Relaxed point defects in K2SiPtTe4 (I4/mcm)

Each is one defect in a periodic cell, named by the atoms that it adds and removes. Nearby atoms may have rearranged, and its site needn't be the most stable one. Unless it was free, the lattice is the bulk crystal's, which may come from another functional.

One Te vacancy (K16Pt8Si8Te31, charge +2), loosely relaxed in r2SCAN+rVV10:
63
Lattice="-8.2648 -8.2648 0 8.2648 -8.2648 0 0 0 14.6206" pbc="T T T"
Pt 4.141 -8.244 0.02
Te -1.385 -13.797 1.928
Te 5.388 -9.567 1.936
Te -2.811 -9.524 1.891
Te 2.812 -7 1.911
Te -5.401 -6.933 1.867
Te -1.296 -5.426 1.911
Te 1.283 -2.855 1.895
Si -4.089 -8.2 3.644
K 4.038 -4.116 3.646
K 0.021 -0.09 3.645
K 4.14 -12.356 3.66
K 0.036 -8.233 3.666
Si 4.126 -8.245 3.686
Si 0.002 -4.138 3.658
Si -0.343 -12.772 3.902
Te 1.335 -13.733 5.39
Te -1.303 -11.075 5.364
Te -5.39 -9.51 5.372
Te 5.432 -6.953 5.441
Te -2.798 -6.913 5.404
Te 1.29 -5.412 5.425
Te -1.288 -2.838 5.399
Te 2.852 -9.528 5.454
Pt 0.076 -12.343 7.26
Pt -4.089 -8.221 7.28
Pt 4.16 -8.233 7.343
K 0.046 -8.15 7.345
K -4.022 -4.081 7.347
Pt 0.003 -4.122 7.319
K 4.061 -4.137 7.319
K -0.004 -0.073 7.318
Te -1.266 -11.075 9.125
Te 1.339 -13.664 9.166
Te -5.377 -9.524 9.164
Te 2.874 -9.535 9.24
Te -2.809 -6.957 9.228
Te 1.31 -5.406 9.237
Te -1.274 -2.823 9.219
Te 5.469 -6.936 9.262
Si -0.016 -12.401 10.861
K 4.135 -12.358 10.982
K -4.174 -12.317 10.951
K -8.193 -8.327 10.953
Si -4.111 -8.26 10.953
K 0.026 -8.282 10.977
Si 4.162 -8.247 10.981
Si 0.007 -4.117 10.969
Te -1.309 -13.701 12.624
Te -2.831 -9.556 12.715
Te 5.436 -9.531 12.746
Te -5.423 -6.963 12.683
Te 2.864 -6.952 12.715
Te -1.301 -5.426 12.681
Te 1.283 -2.846 12.74
Te 1.151 -11.235 12.857
Pt -0.164 -12.588 14.58
Pt -4.105 -8.229 14.589
K -0.029 -8.141 14.574
K -4.011 -4.159 14.572
Pt -0.019 -4.148 14.617
K 4.084 -4.096 14.6
K 0.045 -0.047 14.6

One Te vacancy (K16Pt8Si8Te31, charge -2), loosely relaxed in r2SCAN+rVV10:
63
Lattice="-8.2648 -8.2648 0 8.2648 -8.2648 0 0 0 14.6206" pbc="T T T"
K -0.112 -16.236 0.02
K -3.841 -12.515 0.027
K 3.873 -12.317 0.038
K 0.062 -8.493 0.034
Pt -0.021 -4.151 0.014
Pt 4.109 -8.289 0.054
Te -2.823 -9.544 1.897
Te -5.413 -6.955 1.869
Te 2.813 -7.012 1.949
Te -1.312 -5.447 1.909
Te 1.295 -2.849 1.909
Te -1.092 -13.5 2.027
Te 5.395 -9.58 1.971
Si 0.417 -12.025 3.502
Si -4.098 -8.214 3.638
Si -0.003 -4.147 3.647
K -0.009 -16.423 3.652
K -4.036 -12.421 3.65
K 4.005 -12.378 3.667
K 0.03 -8.375 3.668
Si 4.106 -8.283 3.734
Te 1.299 -13.672 5.423
Te -1.255 -11.105 5.377
Te 2.796 -9.598 5.432
Te -5.404 -9.527 5.36
Te -2.802 -6.925 5.389
Te 1.296 -5.421 5.415
Te -1.295 -2.839 5.389
Te 5.41 -6.985 5.466
K 0.011 -16.447 7.296
K -4.032 -12.375 7.287
Pt 0.011 -12.382 7.304
K 4.053 -12.419 7.321
K -0.019 -8.342 7.312
Pt -4.104 -8.236 7.274
Pt -0.004 -4.134 7.31
Pt 4.115 -8.285 7.354
Te 1.299 -13.693 9.22
Te -1.304 -11.085 9.197
Te -5.401 -9.54 9.16
Te -2.827 -6.968 9.224
Te 1.289 -5.425 9.227
Te -1.299 -2.848 9.205
Te 2.839 -9.564 9.255
Te 5.429 -6.972 9.26
K 4.09 -4.106 10.944
K 0.019 -0.047 10.944
Si -0.058 -12.434 10.967
K 4.094 -12.376 10.98
Si -4.131 -8.276 10.955
K 0.014 -8.305 10.978
Si 4.142 -8.264 11.001
Si -0.014 -4.134 10.982
Te -1.474 -13.86 12.444
Te 1.235 -11.153 12.712
Te -2.842 -9.577 12.706
Te -5.445 -6.974 12.682
Te -1.322 -5.438 12.718
Te 5.412 -9.57 12.778
Te 2.823 -6.986 12.757
Te 1.275 -2.853 12.751
Pt -0.094 -12.508 14.49
Pt -4.113 -8.247 14.591

One Te vacancy (K16Pt8Si8Te31, charge +1, atomic moments summing to 0.5 μB), loosely relaxed in r2SCAN+rVV10:
63
Lattice="-8.2648 -8.2648 0 8.2648 -8.2648 0 0 0 14.6206" pbc="T T T"
Pt 4.117 -8.279 0.007
Pt -0.001 -4.131 0
K 4.099 -4.113 0.004
K 0.018 -0.038 0.007
Pt -0.103 -12.519 0.054
Te 5.369 -9.598 1.925
Te -2.819 -9.539 1.89
Te -5.412 -6.951 1.864
Te 2.796 -7.03 1.901
Te -1.295 -5.426 1.895
Te 1.29 -2.846 1.919
Te -1.357 -13.769 1.967
Si -0.014 -12.441 3.611
K 4.09 -12.394 3.641
K 0.008 -8.288 3.646
Si -4.107 -8.222 3.639
K 4.105 -4.136 3.65
Si 4.105 -8.278 3.68
Si -0.005 -4.147 3.656
K 0.004 -0.024 3.652
Te 1.292 -13.689 5.389
Te -1.28 -11.112 5.355
Te 2.828 -9.561 5.443
Te -5.406 -9.531 5.366
Te 5.406 -6.989 5.431
Te -2.819 -6.943 5.397
Te 1.283 -5.43 5.411
Te -1.304 -2.851 5.389
Pt 0.056 -12.342 7.283
Pt 4.135 -8.27 7.336
Pt -4.114 -8.246 7.286
K 0 -8.226 7.319
K -4.095 -4.132 7.322
Pt -0.005 -4.135 7.312
K 4.102 -4.126 7.31
K -0.001 -0.043 7.311
Te 1.325 -13.646 9.219
Te -1.252 -11.062 9.188
Te 2.843 -9.563 9.237
Te -5.401 -9.537 9.183
Te -2.825 -6.968 9.219
Te 5.444 -6.964 9.238
Te 1.311 -5.415 9.225
Te -1.286 -2.824 9.202
Si 0.013 -4.107 10.95
Si 0.015 -12.36 10.951
K 4.132 -12.357 10.983
K -4.143 -12.344 10.956
K -8.223 -8.284 10.956
Si -4.119 -8.265 10.953
K 0.027 -8.268 10.982
Si 4.143 -8.265 10.967
Te -1.275 -13.662 12.722
Te -2.825 -9.551 12.714
Te 5.443 -9.53 12.732
Te -5.419 -6.964 12.691
Te 2.862 -6.958 12.71
Te -1.286 -5.406 12.688
Te 1.288 -2.836 12.728
Te 1.223 -11.166 12.907
Pt -4.107 -8.241 14.591
K -0.039 -8.163 14.586
K -4.044 -4.163 14.583

One Te vacancy (K16Pt8Si8Te31, charge -1, atomic moments summing to 0.7 μB), relaxed in r2SCAN+rVV10:
63
Lattice="-8.2648 -8.2648 0 8.2648 -8.2648 0 0 0 14.6206" pbc="T T T"
K -0.072 -16.382 0.034
K -3.984 -12.471 0.037
K 4.015 -12.358 0.007
K 0.019 -8.352 0.002
Pt 4.11 -8.288 0.041
Pt -0.02 -4.148 0.013
Te -2.818 -9.546 1.897
Te -5.413 -6.952 1.873
Te 2.809 -7.017 1.936
Te -1.304 -5.442 1.914
Te 1.294 -2.851 1.912
Te -1.181 -13.591 2.013
Te 5.388 -9.586 1.958
Si 0.366 -12.079 3.455
Si -4.094 -8.216 3.636
K -0.003 -16.458 3.66
K -4.067 -12.414 3.657
K 4.028 -12.376 3.671
K 0.028 -8.354 3.67
Si 4.113 -8.276 3.715
Si -0.001 -4.144 3.657
Te -1.249 -11.124 5.343
Te 1.287 -13.669 5.39
Te -5.393 -9.523 5.364
Te -2.807 -6.936 5.396
Te 1.294 -5.423 5.42
Te -1.296 -2.841 5.396
Te 2.821 -9.57 5.454
Te 5.413 -6.981 5.456
K 0.018 -16.467 7.289
K -4.057 -12.375 7.282
Pt 0.009 -12.387 7.28
K 4.074 -12.427 7.306
K -0.033 -8.328 7.297
Pt -4.104 -8.237 7.288
Pt -0.003 -4.134 7.315
Pt 4.126 -8.272 7.352
Te 1.293 -13.683 9.215
Te -1.294 -11.096 9.189
Te -5.407 -9.541 9.169
Te -2.824 -6.96 9.229
Te 1.292 -5.425 9.231
Te -1.297 -2.842 9.207
Te 2.839 -9.561 9.25
Te 5.428 -6.973 9.254
Si -0.035 -12.411 10.953
K 4.1 -12.382 10.973
Si -4.132 -8.271 10.951
K 0.004 -8.296 10.97
Si 4.137 -8.27 10.997
Si -0.013 -4.131 10.977
K 4.102 -4.108 10.951
K 0.016 -0.033 10.951
Te -1.392 -13.778 12.579
Te -2.849 -9.568 12.71
Te -5.439 -6.98 12.69
Te 2.826 -6.984 12.741
Te -1.32 -5.433 12.715
Te 1.274 -2.849 12.748
Te 1.237 -11.148 12.766
Te 5.414 -9.567 12.764
Pt -0.103 -12.515 14.537
Pt -4.114 -8.247 14.601

One Si vacancy (K16Pt8Si7Te32, charge -4), relaxed in r2SCAN+rVV10:
63
Lattice="-8.2648 -8.2648 0 8.2648 -8.2648 0 0 0 14.6206" pbc="T T T"
K 4.03 -12.286 0.039
K 0.098 -8.36 0.033
K 8.211 -8.211 0.001
Pt 0.004 -4.127 0.008
Pt 4.144 -8.249 0.074
Te -1.467 -13.85 1.612
Te 1.348 -11.038 1.741
Te -2.823 -9.563 1.845
Te -5.414 -6.97 1.813
Te -1.296 -5.426 1.902
Te 1.305 -2.832 1.928
Te 5.431 -9.549 2.01
Te 2.842 -6.963 1.99
K -3.812 -12.406 3.65
Si -4.125 -8.254 3.576
K 0.001 -16.153 3.656
K 3.811 -12.406 3.661
K -0.001 -8.55 3.658
Si 4.127 -8.253 3.738
Si -0.001 -4.138 3.651
Te -5.432 -9.552 5.3
Te -2.838 -6.962 5.321
Te 1.29 -5.425 5.403
Te -1.302 -2.833 5.377
Te 2.823 -9.562 5.467
Te 5.416 -6.967 5.5
Te -1.348 -11.042 5.572
Te 1.476 -13.858 5.702
Pt -4.144 -8.249 7.233
K -4.03 -12.285 7.271
K -0.099 -8.365 7.275
K -8.21 -8.213 7.31
K -4.18 -4.179 7.321
Pt -0.005 -4.128 7.301
Pt 0.039 -12.409 7.36
Pt 4.124 -8.274 7.376
Te -5.427 -9.556 9.147
Te -1.299 -11.075 9.204
Te -2.84 -6.968 9.171
Te 1.298 -5.422 9.222
Te -1.295 -2.827 9.206
Te 1.33 -13.695 9.279
Te 2.829 -9.566 9.278
Te 5.433 -6.969 9.281
K -4.102 -12.383 10.942
Si -4.135 -8.272 10.912
K 0 -16.5 10.966
Si -0.002 -12.36 10.965
K 4.099 -12.38 10.988
K 0.001 -8.294 10.965
Si 4.137 -8.272 11.022
Si -0.001 -4.12 10.962
Te -1.331 -13.695 12.654
Te 1.302 -11.07 12.718
Te -2.828 -9.568 12.654
Te -5.433 -6.969 12.651
Te -1.293 -5.424 12.707
Te 1.294 -2.832 12.72
Te 5.431 -9.557 12.784
Te 2.838 -6.967 12.76
K -4.083 -12.444 14.61
Pt -0.035 -12.403 14.567
Pt -4.122 -8.274 14.554

One Si vacancy (K16Pt8Si7Te32, charge -3, atomic moments summing to 0.6 μB), relaxed in r2SCAN+rVV10:
63
Lattice="-8.2648 -8.2648 0 8.2648 -8.2648 0 0 0 14.6206" pbc="T T T"
Pt -0.081 -12.385 0.024
Pt 0.02 -4.088 0.005
K 3.854 -12.217 0.127
K 0.111 -8.432 0.073
Pt 4.129 -8.268 0.074
Te -1.595 -13.944 1.509
Te -2.811 -9.552 1.84
Te -5.403 -6.971 1.813
Te -1.299 -5.375 1.885
Te 1.309 -2.8 1.94
Te 5.395 -9.576 2.015
Te 2.816 -6.982 1.969
Te 1.052 -11.196 2.064
K -3.869 -12.425 3.597
Si -4.109 -8.25 3.573
K 0 -16.106 3.655
K 3.87 -12.425 3.712
K 0 -8.318 3.655
Si 4.11 -8.249 3.735
Si 0.001 -4.112 3.655
Te -1.05 -11.197 5.246
Te -5.394 -9.575 5.294
Te -2.817 -6.985 5.342
Te 1.302 -5.376 5.424
Te -1.308 -2.801 5.37
Te 2.813 -9.549 5.469
Te 5.402 -6.972 5.497
Te 1.595 -13.944 5.8
K -3.853 -12.218 7.184
K -0.11 -8.432 7.236
Pt -4.129 -8.27 7.238
Pt 0.082 -12.385 7.287
K -8.232 -8.279 7.323
Pt -0.018 -4.089 7.304
Pt 4.122 -8.28 7.383
K -4.096 -4.124 7.354
Te -5.421 -9.568 9.145
Te 1.328 -13.667 9.238
Te -1.265 -11.056 9.192
Te -2.833 -6.976 9.17
Te 1.292 -5.407 9.197
Te -1.302 -2.821 9.233
Te 2.824 -9.571 9.284
Te 5.433 -6.973 9.279
K -4.095 -12.388 10.917
Si -4.133 -8.277 10.908
K 0 -16.482 10.965
Si 0 -12.372 10.964
K 4.096 -12.388 11.013
K 0 -8.264 10.965
Si 4.133 -8.276 11.021
Si 0.001 -4.133 10.964
Te -2.825 -9.57 12.646
Te -1.326 -13.665 12.692
Te 1.264 -11.058 12.737
Te -5.431 -6.974 12.651
Te -1.29 -5.407 12.733
Te 1.304 -2.822 12.696
Te 5.418 -9.565 12.786
Te 2.835 -6.976 12.76
Pt -4.121 -8.279 14.549
K 8.233 -8.278 14.608
K 4.097 -4.124 14.577

One Pt vacancy (K16Pt7Si8Te32, charge -2), loosely relaxed in r2SCAN+rVV10:
63
Lattice="-8.2648 -8.2648 0 8.2648 -8.2648 0 0 0 14.6206" pbc="T T T"
K -0.13 -16.331 0.003
K -3.934 -12.528 0.003
Pt -4.132 -8.263 0.001
Pt -0.002 -4.134 0
Te -2.84 -9.554 1.919
Te 5.42 -9.555 1.92
Te -5.426 -6.974 1.892
Te 2.841 -6.983 1.9
Te -1.296 -5.437 1.886
Te 1.295 -2.846 1.912
Te -1.431 -13.829 2.125
Te 1.399 -10.999 2.099
Si -0.006 -12.411 3.565
Si -0.005 -4.151 3.649
K 4.111 -12.389 3.664
Si -4.136 -8.253 3.657
K 0.012 -8.272 3.664
Si 4.127 -8.261 3.685
K 8.254 -8.259 3.673
K 4.129 -4.152 3.676
Te 1.287 -13.686 5.401
Te -1.294 -11.11 5.382
Te -5.432 -9.554 5.397
Te 2.832 -9.559 5.423
Te -2.847 -6.966 5.417
Te 5.426 -6.969 5.423
Te 1.287 -5.435 5.419
Te -1.302 -2.846 5.393
K -0.02 -16.44 7.31
K -4.043 -12.42 7.31
Pt 0.001 -12.396 7.303
K 4.042 -12.377 7.308
K 0.016 -8.352 7.31
Pt -4.134 -8.265 7.31
Pt 4.131 -8.266 7.302
Pt -0.002 -4.134 7.306
Te 1.287 -13.678 9.236
Te -1.282 -11.114 9.214
Te -5.42 -9.563 9.203
Te 2.844 -9.553 9.194
Te -2.837 -6.977 9.225
Te 5.42 -6.981 9.193
Te 1.296 -5.417 9.226
Te -1.286 -2.835 9.198
K 4.131 -12.379 10.944
K 0.007 -8.275 10.947
Si 4.135 -8.271 10.945
K -4.111 -12.403 10.958
Si -4.133 -8.277 10.966
K 8.25 -8.258 10.954
Si 0.001 -4.117 10.974
Si 0.002 -12.385 11.059
Te -1.401 -13.798 12.524
Te 1.426 -10.969 12.5
Te -2.844 -9.558 12.731
Te 5.429 -9.557 12.722
Te -5.426 -6.974 12.704
Te 2.834 -6.968 12.698
Te -1.299 -5.423 12.709
Te 1.292 -2.833 12.736
K 3.935 -12.268 14.613
K 0.126 -8.463 14.614
Pt 4.129 -8.266 14.614

One Pt vacancy (K16Pt7Si8Te32, charge -1, atomic moments summing to 0.6 μB), relaxed in r2SCAN+rVV10:
63
Lattice="-8.2648 -8.2648 0 8.2648 -8.2648 0 0 0 14.6206" pbc="T T T"
K 4.004 -12.327 0.006
K 0.069 -8.391 0.007
Pt 4.131 -8.266 0.002
Te 5.429 -9.55 1.919
Te -2.842 -9.55 1.914
Te -5.42 -6.977 1.89
Te 2.847 -6.968 1.894
Te -1.294 -5.431 1.884
Te 1.296 -2.846 1.911
Te -1.36 -13.755 2.013
Te 1.409 -10.991 2.118
Si -0.005 -12.409 3.599
Si -0.002 -4.147 3.649
K -0.006 -16.51 3.657
Si -4.135 -8.253 3.66
K -0.019 -8.245 3.678
Si 4.14 -8.244 3.665
K -4.121 -4.155 3.675
K 4.143 -4.145 3.662
Te 1.279 -13.686 5.412
Te -1.293 -11.116 5.394
Te -5.434 -9.556 5.394
Te 2.84 -9.549 5.385
Te -2.847 -6.966 5.421
Te 5.422 -6.974 5.43
Te 1.291 -5.427 5.419
Te -1.295 -2.842 5.394
K -0.005 -16.47 7.309
K -4.075 -12.405 7.311
Pt -0.001 -12.397 7.318
K 4.072 -12.391 7.309
Pt -4.134 -8.265 7.307
K 0.003 -8.325 7.311
Pt 4.133 -8.266 7.314
Pt -0.001 -4.134 7.31
Te 1.3 -13.689 9.228
Te -1.291 -11.1 9.208
Te -5.416 -9.558 9.202
Te 2.836 -9.561 9.19
Te -2.84 -6.981 9.228
Te 5.429 -6.976 9.236
Te 1.294 -5.425 9.226
Te -1.293 -2.839 9.201
K -4.147 -12.375 10.945
Si 4.121 -8.285 10.948
K 0.015 -0.023 10.942
Si 0.002 -12.387 11.011
K 4.119 -12.385 10.958
Si -4.133 -8.278 10.971
K 0.003 -8.286 10.963
Si -0.002 -4.121 10.971
Te -1.41 -13.803 12.496
Te 1.353 -11.044 12.603
Te -2.841 -9.563 12.732
Te 5.41 -9.559 12.722
Te -5.434 -6.973 12.705
Te 2.836 -6.985 12.7
Te -1.301 -5.424 12.707
Te 1.29 -2.836 12.734
K -0.072 -16.403 14.613
K -4.006 -12.469 14.614
Pt -4.133 -8.264 14.614
Pt -0.002 -4.133 14.618

One interstitial Te atom (K16Pt8Si8Te33, charge -2), relaxed in r2SCAN+rVV10:
65
Lattice="-8.2648 -8.2648 0 8.2648 -8.2648 0 0 0 14.6206" pbc="T T T"
K -0.25 -8.363 0.005
K -8.167 -8.284 0.012
Pt 0.36 -3.896 0.088
Te -3.075 -6.416 1.004
Te -1.338 -13.69 1.87
Te 5.47 -9.618 1.923
Te 2.854 -7.064 1.861
Te 1.183 -11.064 1.958
Te -2.934 -9.761 2.007
Te -0.64 -5.243 2.041
Te 1.561 -2.555 2.03
Te -6.069 -6.835 2.334
Si -4.32 -8.201 3.506
K -4.088 -4.249 3.539
Si 4.11 -8.34 3.645
Si -0.058 -12.445 3.685
K -0.118 -8.241 3.661
K 4.132 -4.25 3.69
K 8.027 -8.338 3.836
Si 0.34 -3.855 3.858
Te -2.95 -6.994 5.311
Te 1.229 -13.729 5.426
Te -1.342 -11.128 5.427
Te -5.463 -9.588 5.367
Te 2.775 -9.638 5.362
Te 5.321 -7.033 5.451
Te -1.294 -2.841 5.513
Te 1.388 -5.383 5.585
Pt -4.179 -8.289 7.244
K -4.105 -12.36 7.321
Pt -0.026 -12.381 7.32
Pt 4.045 -8.364 7.313
K -8.229 -8.287 7.34
K -0.065 -8.262 7.302
K -4.136 -4.2 7.289
Pt -0.008 -4.128 7.428
Te -5.476 -9.63 9.113
Te 1.29 -13.669 9.222
Te -1.362 -11.084 9.224
Te 2.784 -9.642 9.245
Te 5.396 -7.057 9.179
Te -2.863 -7.019 9.161
Te 1.281 -5.428 9.309
Te -1.308 -2.83 9.3
Si -0.062 -12.39 10.929
Si -4.097 -8.437 10.876
K 4.1 -4.295 10.895
Si 4.117 -8.326 10.952
K -8.165 -8.231 10.961
K -0.071 -8.151 10.995
K -4.079 -4.265 11.032
Si 0.06 -4.054 11.08
Te -2.685 -9.926 12.342
Te 1.499 -2.677 12.646
Te -1.267 -13.744 12.706
Te 1.183 -11.051 12.674
Te 5.498 -9.563 12.666
Te 2.843 -7.048 12.725
Te -5.208 -7.165 12.75
Te -1.176 -5.246 12.964
Pt -3.711 -8.592 14.388
K 3.787 -11.957 14.523
K -4.142 -12.368 14.586
Pt -0.057 -12.358 14.615
Pt 4.2 -8.323 14.611

One interstitial Te atom (K16Pt8Si8Te33, charge -1, atomic moments summing to 0.6 μB), relaxed in r2SCAN+rVV10:
65
Lattice="-8.2648 -8.2648 0 8.2648 -8.2648 0 0 0 14.6206" pbc="T T T"
Pt 0.345 -3.913 0.012
Te -3.34 -6.305 1.306
Te -1.336 -13.703 1.878
Te 5.472 -9.626 1.929
Te 2.88 -7.068 1.869
Te -0.607 -5.388 1.87
Te 1.192 -11.103 1.954
Te -2.881 -9.727 1.994
Te 1.51 -2.625 2.018
Te -6.073 -6.916 2.335
Si -4.314 -8.265 3.564
Si -0.073 -12.447 3.694
K 4.036 -12.419 3.683
K -0.09 -8.284 3.69
Si 4.128 -8.336 3.659
K 4.133 -4.243 3.679
K 8.022 -8.398 3.85
Si 0.278 -4.012 3.779
Te -2.977 -7.007 5.33
Te -1.369 -11.12 5.417
Te -5.475 -9.652 5.401
Te 2.779 -9.607 5.39
Te -1.314 -2.948 5.435
Te 1.198 -13.733 5.455
Te 5.353 -7.026 5.452
Te 1.363 -5.454 5.542
K -4.121 -12.379 7.33
Pt -0.064 -12.377 7.319
Pt -4.182 -8.319 7.262
K -0.085 -8.285 7.306
Pt 4.064 -8.332 7.32
K -4.158 -4.201 7.313
K 0.031 -0.059 7.341
Pt -0.012 -4.169 7.385
Te 1.268 -13.657 9.215
Te -1.361 -11.077 9.234
Te -5.458 -9.624 9.165
Te 2.796 -9.606 9.245
Te -2.863 -7.017 9.155
Te 5.412 -7.023 9.185
Te -1.303 -2.831 9.243
Te 1.29 -5.432 9.29
Si -0.064 -12.388 10.94
Si -4.077 -8.404 10.901
Si 4.13 -8.292 10.95
K 4.12 -4.258 10.914
K -8.156 -8.196 10.953
K -0.047 -8.168 10.978
K -4.096 -4.218 10.986
Si 0.072 -4.026 11.015
Te -2.688 -9.856 12.432
Te 5.528 -9.524 12.648
Te 1.48 -2.653 12.615
Te -1.28 -13.744 12.703
Te 1.195 -11.068 12.682
Te 2.856 -7.028 12.733
Te -5.162 -7.095 12.762
Te -1.161 -5.226 12.861
Pt -3.555 -8.391 14.439
K 3.867 -11.874 14.459
K -4.131 -12.354 14.586
Pt -0.047 -12.387 14.613
K -0.113 -8.379 14.59
K -8.205 -8.279 14.602
Pt 4.222 -8.31 14.61

One interstitial K atom (K17Pt8Si8Te32, charge +1), relaxed in r2SCAN+rVV10:
65
Lattice="-8.2648 -8.2648 0 8.2648 -8.2648 0 0 0 14.6206" pbc="T T T"
K -4.11 -12.407 0.029
Pt 0.024 -12.253 0.017
Pt 4.036 -8.459 0.014
K 0.021 -8.273 0.03
Pt -3.995 -8.081 0.033
Pt 0.006 -4.299 0.032
K -4.113 -4.139 0.029
K -6.918 -8.982 0.055
Te 1.383 -11.034 1.94
Te -2.839 -9.517 1.932
Te 2.894 -7.02 1.894
Te -1.352 -5.514 1.93
Te -1.298 -13.415 1.991
Te 5.389 -9.694 1.98
Te -5.323 -6.836 1.98
Te 1.335 -3.147 2.029
Si 0.09 -12.269 3.73
K -8.245 -8.266 3.659
K 0.027 -8.26 3.678
Si 4.148 -8.29 3.689
Si -4.09 -8.226 3.71
Si -0.064 -4.303 3.747
K -4.11 -12.417 3.757
K -4.117 -4.138 3.76
Te 1.299 -13.672 5.44
Te -1.27 -11.035 5.441
Te 2.845 -9.561 5.429
Te -5.414 -9.539 5.413
Te 5.462 -7.004 5.425
Te -1.276 -2.877 5.431
Te -2.8 -6.971 5.475
Te 1.298 -5.509 5.481
K -4.108 -12.407 7.34
Pt 0.014 -12.369 7.327
K -8.243 -8.279 7.34
Pt -4.12 -8.266 7.342
K 0.022 -8.273 7.339
Pt 4.159 -8.273 7.327
Pt 0.012 -4.176 7.343
K -4.119 -4.143 7.338
Te 1.303 -13.666 9.24
Te -1.262 -11.033 9.192
Te 2.839 -9.569 9.193
Te -5.416 -9.542 9.245
Te -2.807 -6.979 9.242
Te 1.303 -5.505 9.227
Te -1.271 -2.875 9.232
Te 5.453 -7.002 9.259
K -4.117 -12.388 10.917
Si 0.094 -12.243 10.927
Si -0.062 -4.28 10.941
K -4.122 -4.14 10.904
Si -4.108 -8.252 10.982
K 0.014 -8.285 10.984
Si 4.127 -8.315 10.96
K 0.02 -0.022 11.006
Te -1.305 -13.404 12.642
Te 1.384 -11.034 12.745
Te 5.358 -9.708 12.687
Te 2.873 -7.026 12.737
Te -5.353 -6.849 12.689
Te -1.354 -5.518 12.73
Te 1.33 -3.139 12.679
Te -2.851 -9.523 12.775
K 6.979 -7.58 14.613

One interstitial Si atom (K16Pt8Si9Te32, charge +2), loosely relaxed in r2SCAN+rVV10:
65
Lattice="-8.2648 -8.2648 0 8.2648 -8.2648 0 0 0 14.6206" pbc="T T T"
Pt 0.006 -12.44 0.007
K 4.081 -12.273 0.003
Pt 4.144 -8.258 0.015
K 8.102 -8.272 0.011
Pt -4.412 -8.181 0.016
Pt 0.029 -4.169 0.017
K 4.151 -4.223 0.002
Si -2.356 -7.226 0.086
Te -1.319 -13.701 1.898
Te 1.306 -11.18 1.943
Te 5.424 -9.585 1.917
Te -2.92 -9.464 1.918
Te 2.9 -6.929 1.929
Te -1.22 -5.474 1.91
Te 1.313 -2.859 1.91
Te -5.586 -6.876 1.985
Si -0.008 -12.459 3.673
K -4.104 -12.417 3.693
K 0.059 -8.287 3.67
Si 4.157 -8.268 3.668
K 8.2 -8.298 3.687
Si -4.198 -8.149 3.725
K -4.094 -4.107 3.689
Si 0.073 -4.107 3.737
Te 1.296 -13.733 5.417
Te -1.267 -11.126 5.401
Te 2.858 -9.564 5.397
Te -5.412 -9.543 5.42
Te 5.437 -6.998 5.431
Te -2.818 -6.938 5.435
Te 1.341 -5.446 5.442
Te -1.277 -2.85 5.432
K -0.004 -16.52 7.329
K -4.074 -12.413 7.326
Pt 0.023 -12.427 7.317
K 4.086 -12.39 7.324
Pt -4.102 -8.253 7.328
K 0.04 -8.29 7.323
Pt 4.145 -8.284 7.323
Pt 0.023 -4.167 7.326
Te 1.311 -13.738 9.232
Te -1.272 -11.114 9.196
Te -5.407 -9.555 9.206
Te 2.847 -9.576 9.208
Te -2.81 -6.958 9.244
Te 5.453 -6.988 9.22
Te 1.333 -5.436 9.239
Te -1.275 -2.847 9.187
K -4.105 -12.39 10.946
Si -0.012 -12.436 10.935
Si 4.156 -8.29 10.941
Si -4.193 -8.192 10.934
K -4.1 -4.1 10.943
Si 0.047 -4.092 10.932
K 0.037 -8.311 10.975
K 8.205 -8.32 10.957
Te -5.582 -6.886 12.638
Te -1.315 -13.689 12.7
Te 1.297 -11.191 12.696
Te 5.403 -9.575 12.734
Te 2.908 -6.948 12.675
Te -1.242 -5.474 12.729
Te -2.944 -9.483 12.772
Te 1.297 -2.848 12.764
K 0.592 -8.493 14.609

One interstitial Si atom (K16Pt8Si9Te32, charge +1, atomic moments summing to 0.5 μB), loosely relaxed in r2SCAN+rVV10:
65
Lattice="-8.2648 -8.2648 0 8.2648 -8.2648 0 0 0 14.6206" pbc="T T T"
Pt 0.026 -12.458 0.005
K -4.109 -12.411 0.011
K 0.787 -8.587 0.012
K 8.154 -8.296 0.01
Pt 4.179 -8.199 0.011
Pt -4.295 -8.138 0.019
Si -2.091 -7.408 0.009
K -4.145 -4.171 0.009
Pt -0.001 -4.127 0.02
Te -1.322 -13.693 1.899
Te 5.404 -9.573 1.915
Te -2.921 -9.475 1.932
Te 2.937 -6.881 1.943
Te -1.311 -5.403 1.9
Te 1.309 -2.835 1.918
Te 1.327 -11.22 1.963
Te -5.596 -6.903 1.972
K 0.021 -8.244 3.605
Si -0.018 -12.463 3.687
K -4.111 -12.377 3.702
Si 4.16 -8.252 3.677
K 8.191 -8.299 3.678
Si -4.241 -8.184 3.706
K -4.115 -4.121 3.704
Si 0.048 -4.13 3.695
Te 1.273 -13.737 5.437
Te -1.28 -11.101 5.395
Te -5.463 -9.557 5.426
Te 2.835 -9.542 5.395
Te -2.874 -6.967 5.436
Te 5.442 -6.982 5.442
Te 1.324 -5.447 5.429
Te -1.275 -2.865 5.425
K -4.088 -12.402 7.324
Pt -0.002 -12.407 7.314
K 4.104 -12.375 7.323
Pt -4.146 -8.274 7.335
K 0.016 -8.267 7.328
Pt 4.132 -8.269 7.321
K 8.242 -8.278 7.327
Pt 0.027 -4.166 7.327
Te 1.284 -13.73 9.213
Te -1.272 -11.095 9.215
Te -5.455 -9.576 9.211
Te 2.835 -9.553 9.218
Te -2.845 -6.971 9.237
Te 5.448 -6.987 9.224
Te 1.341 -5.443 9.236
Te -1.273 -2.844 9.187
K -4.106 -12.369 10.942
Si -0.015 -12.439 10.941
Si -4.223 -8.217 10.938
K -4.105 -4.11 10.933
Si 0.052 -4.098 10.936
K 0.015 -8.272 11.047
Si 4.152 -8.278 10.958
K 8.201 -8.318 10.965
Te -1.322 -13.691 12.706
Te 1.33 -11.224 12.69
Te 5.39 -9.577 12.747
Te -2.932 -9.493 12.742
Te -5.576 -6.914 12.652
Te 2.925 -6.895 12.674
Te -1.297 -5.39 12.723
Te 1.3 -2.836 12.756
